Relaxed structures from a DFT study of Cl substituting for Si at the coincidence interface of tetragonal WSi2(110) with N-terminated TiN(111)

They can include metastable forms and reference structures, such as a clean host or a free molecule. Learned potentials proposed many of the starting structures, and made any amorphous part.

A periodic cell (ClN36Si51Ti27W26), relaxed in r2SCAN with the first 30 atoms held:
141
Lattice="9.0291 0 0 4.4596 7.8509 0 0.211 0.8546 23.8092" pbc="T T T"
Ti 1.488 0.871 19.346
Ti 7.527 0.857 19.289
Ti 6.018 3.502 19.304
Ti 9.008 3.496 19.255
Ti 4.458 6.132 19.273
Ti 7.488 6.1 19.286
Ti 10.525 6.139 19.298
Ti 4.536 0.872 19.383
Ti 3.003 3.52 19.427
N 1.38 2.684 20.333
N 7.472 7.735 20.333
N 4.603 2.68 20.39
N 3.004 5.223 20.354
N 8.992 5.24 20.44
N 4.514 7.879 20.362
N 10.48 7.886 20.368
N 7.53 2.649 20.507
N 6.009 5.255 20.503
W 7.517 4.397 21.996
Si 5.136 3.008 22.128
Si 9.947 2.996 22.067
Si 9.708 5.662 22.109
Si 7.502 7.181 22.072
Si 7.518 1.8 22.158
Si 5.261 5.669 22.156
W 2.986 4.462 22.406
W 5.163 8.274 22.364
W 9.798 8.267 22.392
Si 12.005 7.001 22.517
Si 2.984 1.752 22.559
Si 8.397 4.149 0.599
Si 6.192 0.253 0.739
W 8.437 1.553 0.717
Si 1.646 2.878 0.736
Si 6.202 2.869 0.653
Si 3.922 4.156 0.744
W 6.16 5.463 0.715
Si 8.418 6.758 0.73
Si 1.666 0.229 0.807
W 3.947 1.558 0.793
W 10.659 5.467 0.801
Si 3.906 6.788 0.78
Si 2.836 0.892 3.009
Si 7.347 0.895 2.976
Si 5.07 2.192 3.012
Si 9.566 2.189 2.985
W 2.802 3.494 3.012
W 7.314 3.498 2.981
Si 5.065 4.811 2.973
Si 9.559 4.803 2.995
Si 7.289 6.101 2.979
Si 11.793 6.103 3.001
W 5.03 7.423 3.01
W 9.542 7.428 3.01
W 8.469 1.528 5.247
W 6.187 5.445 5.242
Si 8.448 6.765 5.25
Si 1.709 0.217 5.254
Si 6.213 0.21 5.251
W 3.96 1.527 5.267
Si 1.698 2.833 5.267
Si 6.213 2.836 5.256
Si 3.925 4.13 5.258
Si 8.44 4.13 5.251
W 10.699 5.442 5.257
Si 3.923 6.758 5.261
Si 7.372 0.861 7.502
Si 9.612 2.169 7.531
W 2.825 3.455 7.538
W 7.341 3.46 7.514
Si 5.069 4.773 7.498
Si 9.583 4.766 7.54
Si 7.335 6.107 7.464
Si 11.814 6.072 7.517
W 5.059 7.422 7.473
W 9.576 7.399 7.511
Si 2.853 0.858 7.58
Si 5.085 2.152 7.568
W 6.175 5.454 9.602
Si 3.99 6.759 9.649
W 8.506 1.476 9.744
W 10.713 5.319 9.713
Si 8.393 6.73 9.738
W 4.005 1.469 9.845
Si 6.242 2.837 9.817
Si 3.967 4.116 9.828
Si 8.393 4.216 9.789
Si 10.713 8.139 9.784
Si 1.749 2.739 9.912
Si 6.172 8.004 9.857
Cl 10.906 6.798 11.504
Si 5.352 4.945 11.766
W 9.361 3.607 12.006
Si 8.303 1.221 12.136
W 3.029 3.617 12.112
Si 4.346 0.94 12.36
N 7.664 2.552 13.19
N 9.026 5.175 13.215
N 4.424 2.539 13.307
N 1.526 2.599 13.317
N 3.017 5.221 13.309
N 5.959 5.218 13.329
N 7.537 7.946 13.307
N 4.372 7.962 13.3
N 10.17 8.089 13.37
Ti 6.019 7.081 14.235
Ti 7.495 4.289 14.252
Ti 8.97 6.81 14.337
Ti 11.997 6.858 14.342
Ti 10.536 4.374 14.437
Ti 2.908 1.81 14.488
Ti 6.001 1.767 14.468
Ti 4.481 4.334 14.5
Ti 9.082 1.776 14.579
N 7.498 0.892 15.643
N 4.463 6.145 15.603
N 7.465 6.12 15.575
N 10.488 6.146 15.632
N 1.521 0.838 15.664
N 4.495 0.93 15.725
N 2.989 3.51 15.703
N 6.016 3.517 15.653
N 8.994 3.528 15.663
Ti 8.978 5.24 16.813
Ti 5.999 5.263 16.795
Ti 1.516 2.618 16.895
Ti 4.511 2.648 16.929
Ti 7.476 2.668 16.873
Ti 2.933 5.254 16.86
Ti 4.45 7.87 16.853
Ti 7.469 7.887 16.856
Ti 10.499 7.889 16.875
N 5.984 6.986 18.044
N 3.012 1.758 18.114
N 6.017 1.763 18.089
N 9.015 1.756 18.063
N 4.494 4.39 18.073
N 7.483 4.392 18.066
N 10.505 4.383 18.072
N 8.986 6.985 18.051
N 11.991 6.984 18.093

A slab (ClN36Si51Ti27W26), relaxed in r2SCAN with the first 30 atoms held:
141
Lattice="9.0291 0 0 4.4596 7.8509 0 0 0 35.81" pbc="T T F"
Ti 9.008 3.496 12.332
Ti 1.488 0.871 12.423
Ti 7.527 0.857 12.367
Ti 6.018 3.502 12.382
Ti 4.458 6.132 12.35
Ti 7.488 6.1 12.364
Ti 10.525 6.139 12.375
Ti 4.536 0.872 12.461
Ti 3.003 3.52 12.505
N 0.054 0.028 13.44
N 6.02 0.035 13.446
N 10.409 2.684 13.41
N 3.004 5.223 13.431
N 7.472 7.735 13.411
N 4.603 2.68 13.467
N 8.992 5.24 13.517
N 7.53 2.649 13.585
N 6.009 5.255 13.58
Si 9.947 2.996 15.145
W 7.517 4.397 15.073
Si 7.518 1.8 15.235
Si 5.136 3.008 15.206
Si 5.261 5.669 15.233
Si 9.708 5.662 15.187
Si 7.502 7.181 15.15
W 0.703 0.423 15.442
W 5.338 0.416 15.47
W 2.986 4.462 15.484
Si 2.984 1.752 15.637
Si 12.005 7.001 15.594
N 0.004 0.006 6.504
N 3.015 0.007 6.503
N 6.024 0.007 6.507
N 1.492 2.623 6.503
N 4.501 2.624 6.509
N 7.509 2.622 6.502
N 2.978 5.239 6.507
N 5.985 5.24 6.502
N 8.997 5.241 6.5
Ti 6.004 1.746 7.249
Ti 9.016 1.747 7.241
Ti 4.481 4.364 7.25
Ti 7.491 4.364 7.228
Ti 10.502 4.364 7.243
Ti 5.968 6.983 7.241
Ti 8.979 6.983 7.241
Ti 11.988 6.981 7.25
Ti 2.996 1.747 7.251
N 1.523 0.889 8.785
N 4.514 0.888 8.792
N 7.529 0.887 8.778
N 2.999 3.492 8.793
N 6.004 3.5 8.792
N 9.022 3.5 8.787
N 4.487 6.113 8.779
N 7.495 6.121 8.787
N 10.5 6.115 8.782
Ti 0.012 0.014 9.908
Ti 3.028 0.015 9.899
Ti 6.038 0.016 9.918
Ti 1.509 2.629 9.9
Ti 4.508 2.627 9.926
Ti 7.519 2.621 9.881
Ti 2.988 5.245 9.92
Ti 5.99 5.25 9.879
Ti 9.018 5.254 9.875
N 6.025 1.76 11.137
N 9.027 1.759 11.118
N 4.503 4.373 11.138
N 7.501 4.371 11.124
N 10.514 4.376 11.126
N 5.984 6.985 11.118
N 8.995 6.986 11.127
N 3.016 1.759 11.155
N 12.002 6.991 11.154
Si 8.593 5.018 17.495
Si 6.386 1.121 17.64
W 8.63 2.421 17.618
Si 6.396 3.739 17.561
Si 10.87 3.748 17.636
Si 4.115 5.025 17.645
W 6.354 6.332 17.62
Si 8.614 7.625 17.632
Si 1.859 1.098 17.707
W 4.14 2.426 17.691
W 10.855 6.336 17.7
Si 13.129 7.658 17.679
W 0.75 0.452 19.922
W 5.263 0.458 19.923
Si 3.014 1.771 19.914
Si 7.528 1.776 19.886
Si 5.252 3.073 19.918
Si 9.747 3.07 19.897
W 2.982 4.373 19.921
W 7.497 4.38 19.895
Si 5.247 5.693 19.888
Si 9.741 5.686 19.907
Si 7.469 6.981 19.894
Si 11.973 6.985 19.912
Si 1.867 1.103 22.178
Si 6.389 1.107 22.175
W 4.126 2.422 22.178
W 8.638 2.422 22.178
Si 6.39 3.734 22.165
Si 10.893 3.728 22.184
Si 4.097 5.031 22.174
Si 8.61 5.026 22.178
W 6.354 6.335 22.179
W 10.867 6.34 22.179
Si 8.605 7.654 22.171
Si 13.119 7.654 22.186
W 0.755 0.447 24.42
W 5.272 0.449 24.417
Si 2.993 1.745 24.438
Si 5.247 3.069 24.413
Si 7.473 7.004 24.447
Si 7.527 1.756 24.482
Si 9.738 3.057 24.471
W 2.975 4.374 24.451
W 7.503 4.383 24.467
Si 5.239 5.692 24.473
Si 9.764 5.693 24.452
Si 11.997 7 24.465
W 4.14 2.382 26.628
Si 6.349 1.064 26.748
W 8.657 2.443 26.696
Si 10.974 3.481 26.652
Si 6.367 3.629 26.694
Si 8.591 5.229 26.673
W 6.302 6.295 26.676
W 10.85 6.392 26.679
Si 8.604 7.711 26.742
Si 1.812 0.998 26.798
Si 4.11 5.019 26.75
Si 13.1 7.72 26.764
W 10.02 4.453 28.566
Si 7.471 4.45 28.678
W 3.462 3.491 28.86
Si 5.198 5.453 28.92
Si 11.849 6.005 28.998
Cl 3.737 2.09 30.61

A slab (N36Si52Ti27W26), relaxed in r2SCAN with the first 30 atoms held:
141
Lattice="9.0291 0 0 4.4596 7.8509 0 0 0 35.81" pbc="T T F"
Ti 9.008 3.496 12.332
Ti 1.488 0.871 12.423
Ti 7.527 0.857 12.367
Ti 6.018 3.502 12.382
Ti 4.458 6.132 12.35
Ti 7.488 6.1 12.364
Ti 10.525 6.139 12.375
Ti 4.536 0.872 12.461
Ti 3.003 3.52 12.505
N 0.054 0.028 13.44
N 6.02 0.035 13.446
N 10.409 2.684 13.41
N 3.004 5.223 13.431
N 7.472 7.735 13.411
N 4.603 2.68 13.467
N 8.992 5.24 13.517
N 7.53 2.649 13.585
N 6.009 5.255 13.58
Si 9.947 2.996 15.145
W 7.517 4.397 15.073
Si 7.518 1.8 15.235
Si 5.136 3.008 15.206
Si 5.261 5.669 15.233
Si 9.708 5.662 15.187
Si 7.502 7.181 15.15
W 0.703 0.423 15.442
W 5.338 0.416 15.47
W 2.986 4.462 15.484
Si 2.984 1.752 15.637
Si 12.005 7.001 15.594
N 0.004 0.006 6.504
N 3.015 0.007 6.503
N 6.024 0.007 6.507
N 1.492 2.623 6.503
N 4.501 2.623 6.509
N 7.509 2.622 6.502
N 2.978 5.239 6.507
N 5.985 5.239 6.502
N 8.997 5.24 6.5
Ti 6.004 1.746 7.249
Ti 9.017 1.747 7.241
Ti 4.481 4.364 7.25
Ti 7.492 4.364 7.228
Ti 10.502 4.364 7.243
Ti 5.968 6.983 7.241
Ti 8.979 6.983 7.241
Ti 11.988 6.98 7.25
Ti 2.996 1.747 7.251
N 1.523 0.889 8.785
N 4.514 0.888 8.792
N 7.529 0.887 8.778
N 2.999 3.492 8.793
N 6.004 3.499 8.792
N 9.022 3.5 8.787
N 4.487 6.113 8.779
N 7.495 6.121 8.787
N 10.5 6.115 8.782
Ti 0.012 0.014 9.908
Ti 3.028 0.015 9.899
Ti 6.038 0.016 9.918
Ti 1.509 2.629 9.9
Ti 4.508 2.627 9.926
Ti 7.519 2.621 9.881
Ti 2.988 5.245 9.92
Ti 5.99 5.25 9.88
Ti 9.018 5.254 9.875
N 6.025 1.76 11.137
N 9.026 1.758 11.118
N 4.503 4.373 11.138
N 7.501 4.371 11.124
N 10.514 4.375 11.126
N 5.984 6.985 11.118
N 8.995 6.986 11.127
N 3.016 1.759 11.155
N 12.002 6.991 11.154
Si 8.593 5.016 17.495
Si 6.386 1.119 17.642
W 8.63 2.419 17.619
Si 6.396 3.738 17.563
Si 10.87 3.746 17.634
Si 4.116 5.024 17.644
W 6.355 6.332 17.62
Si 8.616 7.625 17.632
Si 1.861 1.098 17.709
W 4.141 2.424 17.692
W 10.855 6.335 17.701
Si 13.129 7.657 17.68
W 0.75 0.452 19.928
W 5.264 0.458 19.925
Si 3.017 1.768 19.92
Si 7.528 1.774 19.886
Si 5.253 3.07 19.922
Si 9.744 3.067 19.894
W 2.983 4.37 19.916
W 7.498 4.378 19.902
Si 5.25 5.692 19.881
Si 9.741 5.684 19.911
Si 7.475 6.982 19.888
Si 11.972 6.983 19.914
Si 4.101 5.028 22.145
Si 1.871 1.102 22.19
Si 6.389 1.103 22.178
W 4.13 2.419 22.192
W 8.63 2.423 22.187
Si 6.393 3.729 22.177
Si 10.881 3.718 22.154
Si 8.607 5.023 22.202
W 6.366 6.337 22.165
W 10.867 6.332 22.184
Si 8.612 7.652 22.18
Si 13.121 7.657 22.192
W 0.739 0.449 24.42
W 5.278 0.439 24.436
W 2.959 4.37 24.394
Si 5.278 5.696 24.361
Si 11.986 7.015 24.443
Si 2.999 1.736 24.471
Si 7.517 1.765 24.504
Si 9.735 3.041 24.463
Si 5.255 3.062 24.461
W 7.501 4.378 24.517
Si 9.743 5.687 24.487
Si 7.468 7.007 24.467
Si 4.077 5.252 26.355
Si 10.982 3.517 26.587
W 6.287 6.37 26.634
W 4.165 2.362 26.656
W 8.653 2.424 26.705
Si 8.595 7.697 26.692
Si 6.375 1.03 26.757
W 10.854 6.311 26.77
Si 13.126 7.747 26.848
Si 6.329 3.647 26.91
Si 8.521 5.177 26.854
Si 1.856 1.009 27.003
W 3.947 4.457 28.52
W 10.2 4.458 28.638
Si 2.647 2.364 28.868
Si 7.944 3.678 28.867
Si 6.228 5.256 28.951
Si 11.608 6.374 29.274

A slab (ClN36Si51Ti27W26), relaxed in r2SCAN with the first 30 atoms held:
141
Lattice="9.0291 0 0 4.4596 7.8509 0 0 0 35.81" pbc="T T F"
Ti 9.008 3.496 12.332
Ti 1.488 0.871 12.423
Ti 7.527 0.857 12.367
Ti 6.018 3.502 12.382
Ti 4.458 6.132 12.35
Ti 7.488 6.1 12.364
Ti 10.525 6.139 12.375
Ti 4.536 0.872 12.461
Ti 3.003 3.52 12.505
N 0.054 0.028 13.44
N 6.02 0.035 13.446
N 10.409 2.684 13.41
N 3.004 5.223 13.431
N 7.472 7.735 13.411
N 4.603 2.68 13.467
N 8.992 5.24 13.517
N 7.53 2.649 13.585
N 6.009 5.255 13.58
Si 9.947 2.996 15.145
W 7.517 4.397 15.073
Si 7.518 1.8 15.235
Si 5.136 3.008 15.206
Si 5.261 5.669 15.233
Si 9.708 5.662 15.187
Si 7.502 7.181 15.15
W 0.703 0.423 15.442
W 5.338 0.416 15.47
W 2.986 4.462 15.484
Si 2.984 1.752 15.637
Si 12.005 7.001 15.594
N 0.004 0.006 6.505
N 3.014 0.007 6.503
N 6.024 0.007 6.507
N 1.492 2.623 6.504
N 4.501 2.624 6.509
N 7.509 2.622 6.502
N 2.978 5.239 6.507
N 5.985 5.24 6.502
N 8.997 5.24 6.5
Ti 6.003 1.746 7.249
Ti 9.016 1.747 7.242
Ti 7.491 4.364 7.228
Ti 10.502 4.364 7.243
Ti 5.968 6.983 7.241
Ti 8.979 6.983 7.242
Ti 2.996 1.747 7.251
Ti 4.481 4.364 7.25
Ti 11.988 6.981 7.25
N 1.523 0.889 8.785
N 4.514 0.888 8.792
N 7.529 0.887 8.779
N 2.999 3.492 8.793
N 6.004 3.5 8.792
N 9.022 3.5 8.787
N 4.487 6.113 8.779
N 7.495 6.121 8.787
N 10.5 6.115 8.782
Ti 0.012 0.014 9.908
Ti 3.028 0.015 9.899
Ti 6.038 0.016 9.918
Ti 1.509 2.629 9.9
Ti 4.508 2.627 9.926
Ti 7.519 2.622 9.881
Ti 2.988 5.245 9.92
Ti 5.99 5.25 9.88
Ti 9.018 5.254 9.875
N 6.025 1.76 11.137
N 9.027 1.759 11.118
N 4.503 4.373 11.138
N 7.501 4.371 11.124
N 10.514 4.376 11.126
N 5.984 6.986 11.118
N 8.995 6.986 11.127
N 3.016 1.759 11.155
N 12.002 6.991 11.154
Si 8.593 5.018 17.496
Si 6.386 1.12 17.641
W 8.63 2.421 17.617
Si 6.396 3.739 17.561
Si 10.87 3.748 17.636
Si 4.115 5.025 17.645
W 6.354 6.332 17.617
Si 8.615 7.626 17.632
Si 1.86 1.098 17.709
W 4.141 2.425 17.69
W 10.855 6.336 17.699
Si 13.128 7.657 17.68
W 0.749 0.453 19.922
W 5.264 0.458 19.921
Si 3.016 1.771 19.917
Si 7.528 1.775 19.886
Si 5.253 3.073 19.92
Si 9.747 3.071 19.898
W 2.982 4.374 19.918
W 7.499 4.379 19.895
Si 5.247 5.693 19.884
Si 9.743 5.687 19.909
Si 7.471 6.983 19.892
Si 11.972 6.984 19.916
Si 1.87 1.104 22.176
Si 6.387 1.104 22.179
W 4.128 2.422 22.18
W 8.638 2.42 22.178
Si 6.39 3.733 22.166
Si 10.893 3.73 22.181
Si 4.097 5.029 22.169
Si 8.614 5.03 22.18
W 6.358 6.339 22.166
W 10.867 6.337 22.188
Si 13.114 7.65 22.186
Si 8.614 7.656 22.176
W 0.74 0.448 24.416
W 5.265 0.463 24.439
Si 2.997 1.75 24.446
Si 5.242 3.065 24.44
Si 9.747 3.063 24.448
W 7.506 4.378 24.449
Si 5.235 5.686 24.425
Si 7.489 7.004 24.422
Si 7.515 1.753 24.48
W 2.984 4.37 24.453
Si 9.762 5.692 24.518
Si 11.972 6.993 24.487
W 6.312 6.378 26.577
Si 1.845 1.026 26.722
W 4.151 2.392 26.694
W 8.666 2.417 26.666
Si 10.946 3.512 26.662
Si 6.399 3.647 26.668
Si 4.096 5.169 26.684
Si 8.493 5.218 26.724
Si 6.385 0.995 26.846
W 10.816 6.266 26.771
Si 8.621 7.697 26.771
Si 13.127 7.715 26.773
W 9.842 4.428 28.569
Si 5.776 5.093 28.628
W 3.357 4.009 28.693
Si 7.592 3.246 28.827
Si 5.323 2.618 29.064
Cl 10.93 4.376 30.719

A slab (ClN36Si51Ti27W26), relaxed in r2SCAN with the first 30 atoms held:
141
Lattice="9.0291 0 0 4.4596 7.8509 0 0 0 35.81" pbc="T T F"
Ti 9.008 3.496 12.332
Ti 1.488 0.871 12.423
Ti 7.527 0.857 12.367
Ti 6.018 3.502 12.382
Ti 4.458 6.132 12.35
Ti 7.488 6.1 12.364
Ti 10.525 6.139 12.375
Ti 4.536 0.872 12.461
Ti 3.003 3.52 12.505
N 0.054 0.028 13.44
N 6.02 0.035 13.446
N 10.409 2.684 13.41
N 3.004 5.223 13.431
N 7.472 7.735 13.411
N 4.603 2.68 13.467
N 8.992 5.24 13.517
N 7.53 2.649 13.585
N 6.009 5.255 13.58
Si 9.947 2.996 15.145
W 7.517 4.397 15.073
Si 7.518 1.8 15.235
Si 5.136 3.008 15.206
Si 5.261 5.669 15.233
Si 9.708 5.662 15.187
Si 7.502 7.181 15.15
W 0.703 0.423 15.442
W 5.338 0.416 15.47
W 2.986 4.462 15.484
Si 2.984 1.752 15.637
Si 12.005 7.001 15.594
N 0.004 0.006 6.504
N 3.014 0.007 6.503
N 6.024 0.007 6.507
N 1.492 2.623 6.503
N 4.501 2.624 6.509
N 7.509 2.622 6.502
N 2.978 5.239 6.507
N 5.985 5.24 6.502
N 8.997 5.24 6.5
Ti 6.004 1.746 7.249
Ti 9.016 1.747 7.241
Ti 4.481 4.364 7.25
Ti 7.491 4.364 7.228
Ti 10.502 4.364 7.243
Ti 5.968 6.983 7.241
Ti 8.979 6.983 7.241
Ti 11.988 6.981 7.25
Ti 2.996 1.747 7.251
N 1.523 0.889 8.785
N 4.514 0.888 8.792
N 7.529 0.887 8.778
N 2.999 3.492 8.793
N 6.004 3.5 8.792
N 9.022 3.5 8.787
N 4.487 6.113 8.779
N 7.495 6.121 8.787
N 10.5 6.115 8.782
Ti 0.012 0.014 9.908
Ti 3.028 0.015 9.899
Ti 6.038 0.016 9.918
Ti 1.509 2.629 9.9
Ti 4.508 2.627 9.926
Ti 7.519 2.622 9.881
Ti 2.988 5.245 9.92
Ti 5.99 5.25 9.88
Ti 9.018 5.254 9.875
N 6.025 1.76 11.137
N 9.027 1.759 11.118
N 4.503 4.373 11.138
N 7.501 4.371 11.124
N 10.514 4.376 11.126
N 5.984 6.986 11.118
N 8.995 6.986 11.127
N 3.016 1.759 11.155
N 12.002 6.991 11.154
Si 8.592 5.016 17.494
Si 6.386 1.119 17.64
W 8.629 2.42 17.62
Si 6.395 3.737 17.561
Si 10.871 3.747 17.637
Si 4.114 5.024 17.645
W 6.353 6.331 17.622
Si 8.614 7.625 17.632
Si 1.859 1.098 17.708
W 4.14 2.424 17.692
W 10.855 6.335 17.7
Si 13.129 7.657 17.679
W 0.749 0.451 19.926
W 5.262 0.457 19.925
Si 3.015 1.769 19.918
Si 7.528 1.774 19.885
Si 5.25 3.07 19.92
Si 9.745 3.068 19.896
W 2.982 4.37 19.923
W 7.496 4.376 19.9
Si 5.246 5.691 19.887
Si 9.741 5.684 19.907
Si 7.469 6.98 19.891
Si 11.972 6.982 19.91
Si 1.866 1.103 22.189
Si 6.39 1.103 22.171
W 4.125 2.421 22.195
W 8.636 2.419 22.183
Si 6.385 3.728 22.166
Si 10.889 3.723 22.173
Si 4.097 5.026 22.173
Si 8.606 5.021 22.183
W 6.355 6.335 22.174
W 10.87 6.332 22.183
Si 8.608 7.652 22.164
Si 13.12 7.653 22.184
W 5.279 0.445 24.421
W 0.753 0.452 24.431
Si 5.241 5.702 24.444
Si 9.762 5.692 24.442
Si 7.472 7.008 24.427
Si 2.997 1.756 24.461
Si 7.527 1.756 24.48
Si 5.244 3.061 24.461
Si 9.738 3.058 24.479
W 2.969 4.375 24.462
W 7.486 4.388 24.465
Si 11.998 6.999 24.46
Si 4.178 5.007 26.615
Si 8.524 5.162 26.627
Si 6.39 1.039 26.715
W 4.143 2.348 26.668
W 8.649 2.427 26.659
Si 10.932 3.521 26.717
W 6.31 6.348 26.655
W 10.864 6.307 26.74
Si 8.628 7.673 26.679
Si 1.818 1.037 26.759
Si 6.372 3.611 26.828
Si 13.103 7.73 26.893
W 9.927 4.719 28.603
W 3.349 4.15 28.728
Si 7.299 4.758 28.732
Si 4.989 6.029 28.835
Si 11.65 6.534 29.235
Cl 4.083 2 29.347

A slab (N36Si52Ti27W26), relaxed in r2SCAN with the first 30 atoms held:
141
Lattice="9.0291 0 0 4.4596 7.8509 0 0 0 35.81" pbc="T T F"
Ti 9.008 3.496 12.332
Ti 1.488 0.871 12.423
Ti 7.527 0.857 12.367
Ti 6.018 3.502 12.382
Ti 4.458 6.132 12.35
Ti 7.488 6.1 12.364
Ti 10.525 6.139 12.375
Ti 4.536 0.872 12.461
Ti 3.003 3.52 12.505
N 0.054 0.028 13.44
N 6.02 0.035 13.446
N 10.409 2.684 13.41
N 3.004 5.223 13.431
N 7.472 7.735 13.411
N 4.603 2.68 13.467
N 8.992 5.24 13.517
N 7.53 2.649 13.585
N 6.009 5.255 13.58
Si 9.947 2.996 15.145
W 7.517 4.397 15.073
Si 7.518 1.8 15.235
Si 5.136 3.008 15.206
Si 5.261 5.669 15.233
Si 9.708 5.662 15.187
Si 7.502 7.181 15.15
W 0.703 0.423 15.442
W 5.338 0.416 15.47
W 2.986 4.462 15.484
Si 2.984 1.752 15.637
Si 12.005 7.001 15.594
N 0.004 0.005 6.504
N 3.015 0.006 6.503
N 6.024 0.006 6.507
N 1.492 2.622 6.503
N 4.501 2.623 6.509
N 7.509 2.621 6.502
N 2.978 5.238 6.507
N 5.985 5.238 6.502
N 8.997 5.239 6.5
Ti 6.004 1.745 7.249
Ti 9.017 1.746 7.241
Ti 4.481 4.363 7.25
Ti 7.492 4.363 7.228
Ti 10.502 4.363 7.243
Ti 5.968 6.981 7.241
Ti 8.979 6.982 7.241
Ti 11.988 6.979 7.25
Ti 2.996 1.746 7.251
N 1.523 0.888 8.785
N 4.514 0.887 8.792
N 7.529 0.886 8.778
N 2.999 3.492 8.793
N 6.004 3.499 8.792
N 9.022 3.5 8.787
N 4.487 6.112 8.779
N 7.495 6.12 8.787
N 10.5 6.114 8.782
Ti 0.012 0.014 9.908
Ti 3.028 0.014 9.899
Ti 6.038 0.015 9.918
Ti 1.509 2.628 9.9
Ti 4.508 2.627 9.926
Ti 7.519 2.621 9.881
Ti 2.988 5.245 9.92
Ti 5.99 5.249 9.88
Ti 9.018 5.254 9.875
N 6.025 1.76 11.137
N 9.026 1.758 11.118
N 4.503 4.372 11.137
N 7.501 4.371 11.124
N 10.514 4.375 11.126
N 5.984 6.985 11.118
N 8.995 6.986 11.127
N 3.016 1.758 11.155
N 12.002 6.991 11.154
Si 8.593 5.018 17.494
Si 6.385 1.12 17.64
W 8.629 2.422 17.618
Si 6.396 3.74 17.561
Si 10.871 3.748 17.635
Si 4.115 5.025 17.644
W 6.354 6.333 17.621
Si 8.615 7.627 17.632
Si 1.86 1.099 17.707
W 4.14 2.426 17.691
W 10.855 6.337 17.701
Si 13.129 7.658 17.679
W 0.749 0.454 19.924
W 5.262 0.459 19.925
Si 3.017 1.772 19.917
Si 7.527 1.776 19.884
Si 5.253 3.073 19.919
Si 9.744 3.071 19.893
W 2.983 4.374 19.92
W 7.498 4.38 19.9
Si 5.249 5.694 19.884
Si 9.742 5.688 19.909
Si 7.472 6.983 19.892
Si 11.971 6.984 19.914
Si 1.869 1.104 22.175
Si 6.385 1.105 22.177
W 4.129 2.426 22.19
W 8.634 2.418 22.18
Si 6.39 3.735 22.169
Si 10.89 3.729 22.162
Si 4.1 5.03 22.165
Si 8.611 5.029 22.188
W 6.358 6.342 22.172
W 10.87 6.337 22.191
Si 8.615 7.656 22.18
Si 13.117 7.656 22.182
W 0.747 0.451 24.426
W 5.27 0.453 24.447
Si 2.999 1.748 24.434
Si 9.748 3.063 24.43
W 2.974 4.375 24.445
Si 5.251 5.703 24.42
Si 7.48 7.008 24.438
Si 7.509 1.764 24.487
Si 5.263 3.059 24.464
W 7.513 4.385 24.465
Si 9.76 5.693 24.497
Si 11.979 7.003 24.473
Si 10.919 3.533 26.649
Si 4.159 4.998 26.568
W 6.283 6.373 26.622
Si 1.844 1.055 26.728
W 4.147 2.398 26.68
W 8.67 2.413 26.651
Si 8.496 5.198 26.72
Si 8.613 7.692 26.726
Si 6.387 3.775 26.841
W 10.86 6.312 26.788
Si 13.094 7.743 26.767
Si 6.381 1.049 26.89
W 9.813 4.465 28.617
W 3.314 4.043 28.669
Si 4.756 6.082 28.699
Si 7.675 3.106 28.846
Si 5.401 2.715 28.969
Si 11.381 6.343 29.346
